Relaxed structures: P63/mmc Ti2AlC(0001) on P2/c ScTaO4(110)

10 cells of Ti2AlC(0001) on 2 of ScTaO4(110), with [1-100] along [001]; the film is strained by −2.1% and −3.9% in the plane and +1.6% along its normal. The learned potential PET-MAD placed the film on the substrate, for up to three pairs of terminations. DFT then relaxed up to 6 Å on each side of the interface, with the rest of the substrate held and the rest of the film rigid, and the same atoms of each slab alone.

The interface (20 Al, 20 C, 80 O, 20 Sc, 20 Ta and 40 Ti atoms), relaxed in r2SCAN+rVV10:
200
Lattice="5.1084 0 0 -0.2442 14.8684 0 0 0 44.8" pbc="T T F"
O 1.364 0.898 6.878
O 1.822 4.347 6.941
O 1.242 8.332 6.878
O 1.7 11.781 6.941
Sc 1.596 6.354 7.511
Sc 1.474 13.788 7.511
Ta 1.345 2.64 7.622
Ta 1.222 10.075 7.622
O 4.725 3.022 8.034
O 4.603 10.456 8.034
O 3.352 6.916 8.132
O 3.229 14.351 8.132
O 2.232 2.359 9.256
O 0.611 6.033 9.269
O 2.11 9.793 9.256
O 0.489 13.467 9.269
Sc 4.025 3.192 9.906
Ta 4.027 6.923 9.858
Sc 3.903 10.627 9.906
Ta 3.905 14.357 9.858
O 4.88 1.213 10.106
O 3.115 5.03 10.14
O 4.758 8.648 10.106
O 2.993 12.464 10.14
O 2.382 7.325 10.91
O 2.26 14.759 10.91
O 0.668 3.717 10.957
O 0.546 11.152 10.957
Sc 1.496 1.682 11.171
Ta 1.472 5.409 11.172
Sc 1.373 9.116 11.171
Ta 1.349 12.844 11.172
O 4.951 6.382 11.702
O 4.829 13.817 11.702
O 3.219 2.675 11.826
O 3.097 10.109 11.826
O 2.223 5.328 12.9
O 2.101 12.762 12.9
O 0.537 1.627 13
O 0.415 9.061 13
Ta 4.014 2.616 13.535
Sc 3.953 6.332 13.536
Ta 3.892 10.05 13.535
Sc 3.831 13.766 13.536
O 4.777 4.335 13.74
O 4.655 11.769 13.74
O 3.092 0.713 13.773
O 2.97 8.148 13.773
O 2.383 2.98 14.599
O 0.575 6.793 14.632
O 2.261 10.414 14.599
O 0.453 14.227 14.632
Ta 1.46 1.078 14.836
Sc 1.399 4.796 14.836
Ta 1.338 8.512 14.836
Sc 1.277 12.23 14.836
O 4.937 2.066 15.372
O 4.815 9.5 15.372
O 3.13 5.8 15.472
O 3.007 13.234 15.472
O 2.223 0.995 16.566
O 2.101 8.429 16.566
O 0.415 4.729 16.666
O 0.293 12.163 16.666
Sc 3.953 1.999 17.202
Ta 3.892 5.717 17.201
Sc 3.831 9.433 17.202
Ta 3.77 13.151 17.201
O 4.777 0.002 17.406
O 2.97 3.815 17.439
O 4.655 7.436 17.406
O 2.847 11.249 17.439
O 0.575 2.46 18.297
O 2.261 6.082 18.265
O 0.453 9.895 18.297
O 2.139 13.516 18.265
Sc 1.399 0.463 18.501
Ta 1.338 4.179 18.502
Sc 1.277 7.897 18.501
Ta 1.216 11.614 18.502
O 4.815 5.168 19.038
O 4.693 12.602 19.038
O 3.129 1.467 19.138
O 3.007 8.901 19.138
O 2.099 4.015 20.157
O 1.96 11.572 20.249
O 0.368 7.707 20.342
O 0.439 0.385 20.382
Ta 3.955 1.43 20.823
Sc 3.701 5.083 20.764
Ta 3.902 8.783 20.809
Sc 3.686 12.582 20.898
O 2.856 6.986 20.967
O 4.61 10.538 21.012
O 4.596 3.198 21.13
O 2.761 14.453 21.265
O 2.401 1.849 22.081
Ta 1.317 6.988 22.205
O 2.466 9.156 22.177
Sc 1.254 10.849 22.177
O 2.298 5.023 22.399
O 5.006 5.589 22.416
O 0.154 13.119 22.382
Ta 1.156 14.832 22.393
O 5.033 1.224 22.689
Sc 0.952 3.512 22.668
O -0.086 8.306 22.654
O 2.834 12.033 22.686
O 2.336 7.047 23.812
Sc 3.472 1.757 23.97
Sc 3.623 8.763 24.026
Ta 4.286 12.08 24.024
O 2.093 0.106 24.11
Ta 3.415 5.096 24.061
O 2.293 3.433 24.324
O 4.779 3.582 24.501
O 4.472 6.468 25.13
O 3.282 10.698 25.051
O 0.815 12.335 25.094
O 4.508 0.503 25.233
Ti 2.787 0.432 26.38
Ti 0.155 1.915 26.418
Ti 2.683 3.482 26.381
Ti 0.112 4.959 26.413
Ti 2.72 6.483 26.412
Ti -0.046 10.854 26.448
Ti 2.451 12.284 26.395
Ti -0.092 13.845 26.377
Ti 0.052 7.877 26.496
Ti 2.588 9.451 26.565
C 1.024 0.462 27.567
C 3.575 1.953 27.579
C 1.005 3.454 27.557
C 3.541 4.945 27.618
C 0.958 6.422 27.606
C 3.344 13.838 27.559
C 3.489 7.921 27.69
C 0.872 9.401 27.674
C 3.4 10.891 27.736
C 0.809 12.355 27.718
Ti 4.433 0.471 28.779
Ti 1.868 1.967 28.758
Ti 4.407 3.438 28.759
Ti 1.826 4.933 28.775
Ti 4.357 6.411 28.815
Ti 1.765 7.896 28.819
Ti 1.689 10.885 28.847
Ti 4.215 12.402 28.799
Ti 1.661 13.872 28.762
Ti 4.299 9.397 28.856
Al 2.732 0.489 31.093
Al 0.153 1.975 31.093
Al 2.683 3.462 31.093
Al 0.104 4.949 31.093
Al 2.634 6.436 31.093
Al 0.056 7.923 31.093
Al 2.585 9.41 31.093
Al 0.007 10.896 31.093
Al 2.537 12.383 31.093
Al -0.042 13.87 31.093
Ti 4.435 0.487 33.366
Ti 1.856 1.974 33.366
Ti 4.386 3.461 33.366
Ti 1.808 4.948 33.366
Ti 4.338 6.435 33.366
Ti 1.759 7.922 33.366
Ti 4.289 9.408 33.366
Ti 1.71 10.895 33.366
Ti 4.24 12.382 33.366
Ti 1.661 13.869 33.366
C 1.032 0.486 34.538
C 3.561 1.973 34.538
C 0.983 3.46 34.538
C 3.512 4.947 34.538
C 0.934 6.434 34.538
C 3.464 7.92 34.538
C 0.885 9.407 34.538
C 3.415 10.894 34.538
C 0.836 12.381 34.538
C 3.366 13.868 34.538
Ti 2.735 0.483 35.721
Ti 0.157 1.97 35.721
Ti 2.686 3.457 35.721
Ti 0.108 4.943 35.721
Ti 2.638 6.43 35.721
Ti 0.059 7.917 35.721
Ti 2.589 9.404 35.721
Ti 0.01 10.891 35.721
Ti 2.54 12.378 35.721
Ti -0.039 13.864 35.721
Al 4.437 0.475 37.981
Al 1.859 1.962 37.981
Al 4.388 3.448 37.981
Al 1.81 4.935 37.981
Al 4.34 6.422 37.981
Al 1.761 7.909 37.981
Al 4.291 9.396 37.981
Al 1.712 10.883 37.981
Al 4.242 12.369 37.981
Al 1.663 13.856 37.981

The strained slab of P63/mmc Ti2AlC(0001) alone (20 Al, 20 C and 40 Ti atoms), relaxed in r2SCAN+rVV10:
80
Lattice="5.1084 0 0 -0.2442 14.8684 0 0 0 25.6" pbc="T T F"
Ti 2.759 0.448 7.024
Ti 0.18 1.935 7.024
Ti 2.71 3.421 7.024
Ti 0.131 4.908 7.024
Ti 2.661 6.395 7.024
Ti 0.082 7.882 7.024
Ti 2.612 9.369 7.024
Ti 0.033 10.856 7.024
Ti 2.563 12.342 7.024
Ti -0.016 13.829 7.024
C 1.054 0.451 8.186
C 3.584 1.938 8.186
C 1.006 3.425 8.186
C 3.535 4.911 8.186
C 0.957 6.398 8.186
C 3.486 7.885 8.186
C 0.908 9.372 8.186
C 3.438 10.859 8.186
C 0.859 12.346 8.186
C 3.389 13.832 8.186
Ti 4.458 0.454 9.373
Ti 1.879 1.94 9.373
Ti 4.409 3.427 9.373
Ti 1.83 4.914 9.373
Ti 4.36 6.401 9.373
Ti 1.781 7.888 9.373
Ti 4.311 9.375 9.373
Ti 1.733 10.862 9.373
Ti 4.262 12.348 9.373
Ti 1.684 13.835 9.373
Al 2.752 0.467 11.672
Al 0.173 1.953 11.672
Al 2.703 3.44 11.672
Al 0.124 4.927 11.672
Al 2.654 6.414 11.672
Al 0.075 7.901 11.672
Al 2.605 9.387 11.672
Al 0.027 10.874 11.672
Al 2.557 12.361 11.672
Al -0.022 13.848 11.672
Ti 4.455 0.465 13.944
Ti 1.876 1.952 13.944
Ti 4.406 3.439 13.944
Ti 1.828 4.926 13.944
Ti 4.357 6.413 13.944
Ti 1.779 7.899 13.944
Ti 4.309 9.386 13.944
Ti 1.73 10.873 13.944
Ti 4.26 12.36 13.944
Ti 1.681 13.847 13.944
C 1.051 0.464 15.117
C 3.581 1.951 15.117
C 1.002 3.438 15.117
C 3.532 4.925 15.117
C 0.954 6.412 15.117
C 3.483 7.898 15.117
C 0.905 9.385 15.117
C 3.435 10.872 15.117
C 0.856 12.359 15.117
C 3.386 13.846 15.117
Ti 2.755 0.461 16.299
Ti 0.177 1.947 16.299
Ti 2.706 3.434 16.299
Ti 0.128 4.921 16.299
Ti 2.658 6.408 16.299
Ti 0.079 7.895 16.299
Ti 2.609 9.382 16.299
Ti 0.03 10.869 16.299
Ti 2.56 12.355 16.299
Ti -0.019 13.842 16.299
Al 4.457 0.453 18.56
Al 1.878 1.939 18.56
Al 4.408 3.426 18.56
Al 1.83 4.913 18.56
Al 4.359 6.4 18.56
Al 1.781 7.887 18.56
Al 4.31 9.373 18.56
Al 1.732 10.86 18.56
Al 4.262 12.347 18.56
Al 1.683 13.834 18.56
